Relaxed structures: Pnnm RuAs2(010) on F-43m GaP(110)

4 cells of RuAs2(010) on 3 of GaP(110), with [100] along [001]; the film is strained by +0.1% and −3.7% in the plane and +0.5% along its normal. The learned potential PET-MAD placed the film on the substrate, for up to three pairs of terminations. DFT then relaxed up to 6 Å on each side of the interface, with the rest of the substrate held and the rest of the film rigid, and the same atoms of each slab alone.

The strained slab of Pnnm RuAs2(010) alone (64 As and 32 Ru atoms), relaxed in r2SCAN+rVV10:
96
Lattice="0 5.4344 0 -11.5282 0 0 0 0 38.4" pbc="T T F"
As -11.078 1.442 7.417
As -8.196 1.441 7.417
As -5.314 1.442 7.417
As -2.432 1.441 7.417
Ru -9.637 3.183 8.453
Ru -6.755 3.182 8.453
Ru -3.873 3.182 8.453
Ru -0.991 3.183 8.453
As -11.078 5.058 9.129
As -8.196 5.058 9.129
As -5.314 5.058 9.129
As -2.432 5.058 9.129
As -9.637 2.328 10.603
As -6.755 2.328 10.603
As -3.873 2.328 10.603
As -0.991 2.328 10.603
Ru -11.078 0.529 11.433
Ru -8.196 0.529 11.433
Ru -5.314 0.529 11.433
Ru -2.432 0.529 11.433
As -9.637 4.176 12.265
As -6.755 4.176 12.265
As -3.873 4.176 12.265
As -0.991 4.176 12.265
As -11.078 1.44 13.699
As -8.196 1.44 13.699
As -5.314 1.44 13.699
As -2.432 1.44 13.699
Ru -9.637 3.249 14.535
Ru -6.755 3.249 14.535
Ru -3.873 3.249 14.535
Ru -0.991 3.249 14.535
As -11.078 5.057 15.372
As -8.196 5.057 15.372
As -5.314 5.057 15.372
As -2.432 5.057 15.372
As -9.636 2.341 16.81
As -6.754 2.341 16.81
As -3.872 2.341 16.81
As -0.99 2.341 16.81
Ru -11.077 0.532 17.646
Ru -8.195 0.532 17.646
Ru -5.313 0.532 17.646
Ru -2.431 0.532 17.646
As -9.637 4.158 18.483
As -6.754 4.158 18.483
As -3.873 4.158 18.483
As -0.99 4.158 18.483
As -11.078 1.44 19.921
As -8.196 1.44 19.921
As -5.314 1.44 19.921
As -2.432 1.44 19.921
Ru -9.637 3.249 20.758
Ru -6.755 3.249 20.758
Ru -3.873 3.249 20.758
Ru -0.991 3.249 20.758
As -11.078 5.057 21.595
As -8.196 5.057 21.595
As -5.314 5.057 21.595
As -2.432 5.057 21.595
As -9.636 2.341 23.033
As -6.754 2.341 23.033
As -3.872 2.341 23.033
As -0.99 2.341 23.033
Ru -11.077 0.532 23.869
Ru -8.195 0.532 23.869
Ru -5.313 0.532 23.869
Ru -2.431 0.532 23.869
As -9.637 4.158 24.706
As -6.754 4.158 24.706
As -3.873 4.158 24.706
As -0.99 4.158 24.706
As -11.075 1.454 26.129
As -8.193 1.454 26.129
As -5.311 1.454 26.129
As -2.429 1.454 26.129
Ru -9.634 3.238 26.967
Ru -6.752 3.238 26.967
Ru -3.87 3.238 26.967
Ru -0.987 3.238 26.967
As -11.075 5.045 27.785
As -8.193 5.045 27.785
As -5.311 5.045 27.785
As -2.429 5.045 27.785
As -9.63 2.31 29.253
As -6.748 2.31 29.253
As -3.866 2.31 29.253
As -0.984 2.31 29.253
Ru -11.076 0.457 29.964
Ru -8.194 0.457 29.964
Ru -5.312 0.457 29.964
Ru -2.43 0.457 29.964
As -9.633 4.132 30.952
As -6.751 4.132 30.952
As -3.869 4.132 30.952
As -0.987 4.132 30.952
